Relaxed surfaces of V2PO5 (I41/amd)

Miller indices refer to the conventional cell with roughly a = 5.4 Å, c = 12.4 Å. A slab's termination, or an adsorbate's site, needn't be the most stable one. Unless it was free, the lattice is the bulk crystal's, which may come from another functional.

A (112) slab (40 O, 8 P and 16 V atoms, net moment 40 μB), relaxed in r2SCAN with the first 26 atoms held:
64
Lattice="7.2575 0 0 0 7.6237 0 0 0 27.5349" pbc="T T F"
O 1.626 0.043 11.81
O 5.255 3.768 11.81
P 0.438 0.953 12.146
P 4.067 2.859 12.146
O 0.438 4.765 12.146
V 2.252 5.718 12.146
V 5.881 5.718 12.146
O 4.067 6.671 12.146
O 6.507 0.043 12.481
O 2.879 3.768 12.481
O 0.67 1.863 13.358
O 4.299 1.949 13.358
V 4.88 0 13.767
V 1.251 3.812 13.767
O 5.461 5.674 14.177
O 1.832 5.761 14.177
O 6.881 3.855 15.054
O 3.252 7.58 15.054
O 5.693 0.953 15.389
V 0.25 1.906 15.389
V 3.879 1.906 15.389
O 2.065 2.859 15.389
P 5.693 4.765 15.389
P 2.065 6.671 15.389
O 4.505 3.855 15.725
O 0.877 7.58 15.725
O 2.118 5.451 7.628
O 5.663 6.021 7.591
V 1.79 7.303 7.777
O 3.635 3.792 8.643
O 0.073 7.553 8.724
O 2.533 1.067 8.823
P 2.438 4.669 8.906
P 5.995 6.687 8.854
V 0.636 1.873 8.988
V 4.405 2.083 8.995
O 6.124 2.67 9.004
O 1.239 3.788 9.306
O 4.947 0.121 9.357
O 2.643 5.678 10.071
O 6.197 5.739 10.085
V 6.853 3.842 10.52
V 3.287 7.6 10.543
O 3.821 1.95 10.933
O 0.249 1.894 10.959
O 5.882 5.706 16.576
O 2.311 5.762 16.602
V 6.535 0.03 17.015
V 2.844 3.788 16.992
O 7.192 1.927 17.45
O 3.489 1.866 17.464
O 1.185 3.932 18.178
O 4.892 7.6 18.229
V 5.496 5.685 18.547
V 1.726 5.894 18.54
O 0.007 6.482 18.531
P 3.693 0.857 18.629
P 0.136 2.876 18.681
O 3.599 4.879 18.712
O 6.058 3.741 18.811
O 2.496 7.603 18.892
V 4.341 3.491 19.758
O 4.013 1.639 19.906
O 0.468 2.209 19.944

A (213) slab (50 O, 10 P and 20 V atoms, net moment 46 μB), relaxed in r2SCAN with the first 26 atoms held:
80
Lattice="7.2575 0 0 2.0021 11.8866 0 0 0 24.7767" pbc="T T F"
O 4.674 1.018 10.515
O 1.046 1.102 10.539
O 5.63 7.025 10.61
O 8.071 5.975 10.661
P 4.442 7.809 11.181
O 3.254 6.842 11.256
V 5.255 2.782 11.441
O 2.001 10.609 11.626
P 8.071 9.642 11.701
O 4.442 11.476 12.221
O 2.208 4.462 12.343
O 6.883 10.426 12.272
O 5.836 4.546 12.367
V 0.626 0.506 12.481
V 4.254 0.506 12.481
V 1.627 6.449 12.481
O 4.674 8.353 12.595
O 8.303 8.436 12.619
O 6.069 1.423 12.741
O 3.628 2.473 12.69
O 1.252 2.29 13.336
P 2.44 3.256 13.261
V 5.255 10.116 13.521
O 7.257 6.056 13.707
P 6.069 5.09 13.781
O 2.44 6.923 14.301
P 2.658 6.712 7.355
O 3.86 7.773 7.439
V 0.176 0.073 7.792
O 4.177 1.666 8.164
O 0.558 1.908 8.204
O 1.526 7.568 8.185
O 6.418 8.737 8.217
V 4.628 9.208 8.292
O 3.01 5.557 8.436
V 8.226 9.511 8.392
V 3.702 3.593 8.489
O 2.891 10.347 8.485
O 6.507 5.722 8.596
O 7.647 11.555 8.563
P 4.406 0.473 9.086
O 5.251 11.347 9.117
V 7.163 7.178 9.236
P 0.817 2.345 9.646
O 2.044 3.266 9.613
O 4.455 4.159 10.193
O 6.911 3.129 10.255
O 4.216 9.013 10.253
O 7.847 9.07 10.302
V 2.617 5.094 10.372
V 6.266 5.08 10.397
V 3.657 10.998 10.417
O 4.854 5.863 14.304
O 3.886 0.034 14.445
O 2.29 11.845 14.451
V 6.919 1.86 14.617
V 4.244 7.847 14.578
V 7.925 7.84 14.614
O 2.661 3.832 14.654
O 6.22 3.848 14.661
O 3.609 9.776 14.659
O 6.066 8.742 14.823
O 8.497 9.678 15.279
P 2.514 10.606 15.415
V 3.336 5.642 15.736
O 5.324 1.579 15.846
P 4.134 0.577 15.889
O 7.65 2.662 16.243
O 2.942 1.385 16.418
O 3.969 7.063 16.361
V 2.172 3.136 16.463
O 7.591 7.348 16.539
V 6.926 9.374 16.453
V 5.83 3.604 16.607
O 4.021 4.086 16.701
O 1.712 5.186 16.706
O 2.78 10.977 16.804
O 6.412 11.243 16.76
O 6.597 5.104 17.365
P 7.85 6.087 17.548

A (001) slab (40 O, 8 P and 16 V atoms, net moment 40 μB), relaxed in r2SCAN:
64
Lattice="5.3907 0 0 0 10.7815 0 0 0 26.9117" pbc="T T F"
O 1.312 1.23 7.783
V 0.135 2.695 7.787
O 1.312 4.161 7.783
O 1.383 6.62 7.783
V 2.56 8.086 7.787
O 1.383 9.552 7.783
P 1.348 0 8.69
P 1.348 5.391 8.69
O 4.146 2.695 8.894
O 3.94 8.086 8.894
O 2.623 0.01 9.565
O 0.073 5.401 9.565
O 2.623 5.38 9.565
O 0.073 10.771 9.565
V 4.028 1.319 10.358
V 4.028 4.071 10.358
V 4.058 6.71 10.358
V 4.058 9.462 10.358
O 2.612 2.695 11.044
O 0.084 8.086 11.044
O 0.031 2.695 11.11
O 2.664 8.086 11.11
O 4.043 0 11.9
P 1.342 2.695 11.91
O 4.043 5.391 11.9
P 1.354 8.086 11.91
O 1.356 1.409 12.746
O 1.356 3.981 12.746
O 1.34 6.8 12.746
O 1.34 9.372 12.746
V 0 0.004 13.456
V 0 5.387 13.456
V 2.695 5.395 13.456
V 2.695 10.778 13.456
O 4.035 1.409 14.166
O 4.035 3.981 14.166
O 4.051 6.8 14.166
O 4.051 9.372 14.166
O 1.348 0 15.012
P 4.049 2.695 15.002
O 1.348 5.391 15.012
P 4.037 8.086 15.002
O 5.36 2.695 15.801
O 2.726 8.086 15.801
O 2.779 2.695 15.868
O 5.307 8.086 15.868
V 1.362 1.319 16.554
V 1.362 4.071 16.554
V 1.333 6.71 16.554
V 1.333 9.462 16.554
O 2.768 0.01 17.346
O 2.768 5.38 17.346
O 5.318 5.401 17.346
O 5.318 10.771 17.346
O 1.245 2.695 18.017
O 1.451 8.086 18.017
P 4.043 0 18.222
P 4.043 5.391 18.222
O 4.079 1.23 19.128
V 5.256 2.695 19.125
O 4.079 4.161 19.128
O 4.007 6.62 19.128
V 2.83 8.086 19.125
O 4.007 9.552 19.128

A (100) slab (40 O, 8 P and 16 V atoms, net moment 40 μB), relaxed in r2SCAN with the first 26 atoms held:
64
Lattice="5.3907 0 0 0 12.3517 0 0 0 25.3415" pbc="T T F"
P 4.043 1.544 11.323
O 2.757 2.379 11.323
O 5.329 2.379 11.323
O 1.348 4.632 11.323
V 0 6.176 11.323
V 2.695 6.176 11.323
O 4.043 7.72 11.323
O 0.061 9.973 11.323
O 2.634 9.973 11.323
P 1.348 10.808 11.323
O 4.043 0.709 12.609
O 1.348 11.642 12.609
V 1.348 3.088 12.671
O 4.043 5.466 12.732
O 1.348 6.885 12.732
V 4.043 9.264 12.671
V 0 0 14.018
V 2.695 0 14.018
O 1.348 1.544 14.018
O 2.757 3.797 14.018
O 5.329 3.797 14.018
P 4.043 4.632 14.018
P 1.348 7.72 14.018
O 0.061 8.554 14.018
O 2.634 8.554 14.018
O 4.043 10.808 14.018
O 1.617 6.756 7.369
V 3.616 7.306 7.443
O 1.394 0.213 7.583
O 4.17 5.479 7.565
O 5.289 8.274 8.445
P 1.28 7.602 8.576
O 2.515 8.586 8.617
O 4.102 10.867 8.625
O 5.288 3.578 8.736
O 2.787 3.666 8.697
P 4.068 4.498 8.726
V 2.724 12.139 8.739
V 0.027 12.213 8.701
V 1.361 3.243 9.924
V 4.037 9.228 9.87
O 4.048 0.722 10.005
O 1.311 6.894 9.951
O 4.05 5.336 10.05
O 1.347 11.758 10.112
O 4.042 5.582 15.229
O 1.353 6.898 15.337
O 1.355 11.512 15.291
O 4.007 0.718 15.39
V 4.056 9.419 15.418
V 1.342 3.052 15.471
V 0.028 5.964 16.602
V 2.722 6.037 16.64
O 0.091 9.842 16.644
O 2.593 9.754 16.606
P 1.373 10.674 16.616
O 5.211 2.41 16.725
O 1.406 4.691 16.716
P 3.975 1.426 16.766
O 2.593 2.099 16.896
O 4.089 6.389 17.758
O 1.475 11.655 17.776
V 0.921 1.13 17.898
O 4.312 0.58 17.973

A (213) slab (50 O, 10 P and 20 V atoms, net moment 44 μB), relaxed in r2SCAN with the first 32 atoms held:
80
Lattice="7.2575 0 0 2.0021 11.8866 0 0 0 25.7026" pbc="T T F"
O 4.881 5.873 11.118
O 2.44 6.923 11.066
O 2.208 11.796 11.189
O 5.836 11.88 11.212
V 6.882 1.897 11.327
V 4.254 7.84 11.327
V 7.883 7.84 11.327
O 2.672 3.8 11.441
O 6.301 3.884 11.464
O 3.628 9.807 11.535
O 6.069 8.757 11.587
P 2.44 10.59 12.107
O 8.51 9.624 12.181
V 3.253 5.564 12.367
P 4.067 0.537 12.627
O 5.255 1.504 12.552
O 0.438 2.371 13.147
O 2.879 1.321 13.198
O 7.463 7.244 13.269
O 3.834 7.328 13.293
V 2.252 3.288 13.407
V 5.881 3.288 13.407
V 6.882 9.231 13.407
O 2.672 11.135 13.521
O 6.301 11.218 13.545
O 1.626 5.255 13.616
O 4.067 4.205 13.667
P 7.695 6.038 14.187
O 6.507 5.071 14.262
V 1.251 1.012 14.447
O 5.255 8.838 14.632
P 4.067 7.872 14.707
O 4.531 1.145 7.566
P 7.933 9.547 8.319
V 5.312 2.697 8.494
O 1.885 10.586 8.451
V 4.215 0.481 9.108
O 2.159 4.434 9.091
O 5.794 4.537 9.102
O 6.783 10.433 9.138
O 4.455 11.557 9.149
V 0.646 0.171 9.247
V 1.65 6.363 9.385
O 8.232 8.36 9.379
O 6.152 1.301 9.531
O 4.541 8.585 9.527
O 3.653 2.456 9.57
P 2.4 3.251 10.023
O 1.249 2.227 10.061
V 5.188 10 10.188
P 6.041 5.068 10.506
O 7.242 6.039 10.463
O 2.854 8.642 15.234
O 7.704 9.654 15.241
O 5.534 2.747 15.377
O 1.886 2.807 15.376
V 4.916 4.637 15.535
V 2.237 10.629 15.498
V 5.951 10.625 15.549
O 6.873 0.665 15.571
O 4.223 6.628 15.587
O 7.922 6.61 15.579
O 4.078 11.528 15.729
O 4.552 0.538 16.321
P 5.832 1.545 16.446
V 8.598 8.429 16.667
P 2.128 3.349 16.819
O 3.315 4.351 16.782
O 5.642 5.415 17.182
O 1.974 9.853 17.299
V 2.906 0.241 17.367
O 0.925 4.14 17.352
V 7.419 5.917 17.383
V 3.82 6.378 17.533
O 5.566 10.106 17.465
O 2.016 6.86 17.629
O 6.965 7.958 17.635
O 2.403 2.123 17.693
O 4.597 7.863 18.314
P 5.844 8.855 18.477

A (110) slab (30 O, 6 P and 12 V atoms, net moment 30 μB), relaxed in r2SCAN:
48
Lattice="7.2575 0 0 -3.2533 6.4874 0 0 0 25.9955" pbc="T T F"
O 0.756 5.81 7.315
O 1.959 3.576 7.546
V 4.518 1.093 7.628
O 6.194 1.592 8.31
P 1.32 4.69 8.255
V -0.022 0.194 9.209
O 1.621 1.244 9.232
O 0.122 4.296 9.207
O 2.286 5.473 9.241
O 3.949 2.062 9.261
V -1.59 3.248 9.278
O -2.443 4.943 10.045
P 2.741 1.669 10.145
O 2.486 2.901 11.028
V -0.599 4.919 11.041
O 3.09 0.48 11.066
V 2.989 4.931 11.063
O 6.753 0.483 11.177
O -1.135 2.889 11.214
P -0.804 1.676 12.101
O 1.185 4.95 12.066
V 3.63 0.079 13.011
O 5.302 1.265 13.02
O 0.36 2.078 13.007
V 2.003 3.323 12.984
O 3.676 4.509 12.976
O -1.267 5.321 12.989
O 2.812 1.706 13.929
P -2.43 4.919 13.895
O 5.126 3.727 14.818
O -2.762 6.133 14.782
V 4.615 1.688 14.933
O 1.464 3.724 14.93
V 1.028 1.675 14.955
O 0.86 6.145 14.967
P 1.114 4.913 15.851
O -0.816 1.7 15.951
V 0.036 0.005 16.717
O 2.323 5.306 16.735
O 1.749 1.052 16.788
O 3.913 2.229 16.754
V -1.649 3.437 16.786
O -0.006 4.488 16.764
P 2.947 1.446 17.74
O 4.567 4.836 17.685
O 3.586 0.332 18.45
V 2.892 4.337 18.367
O 2.383 2.566 18.68
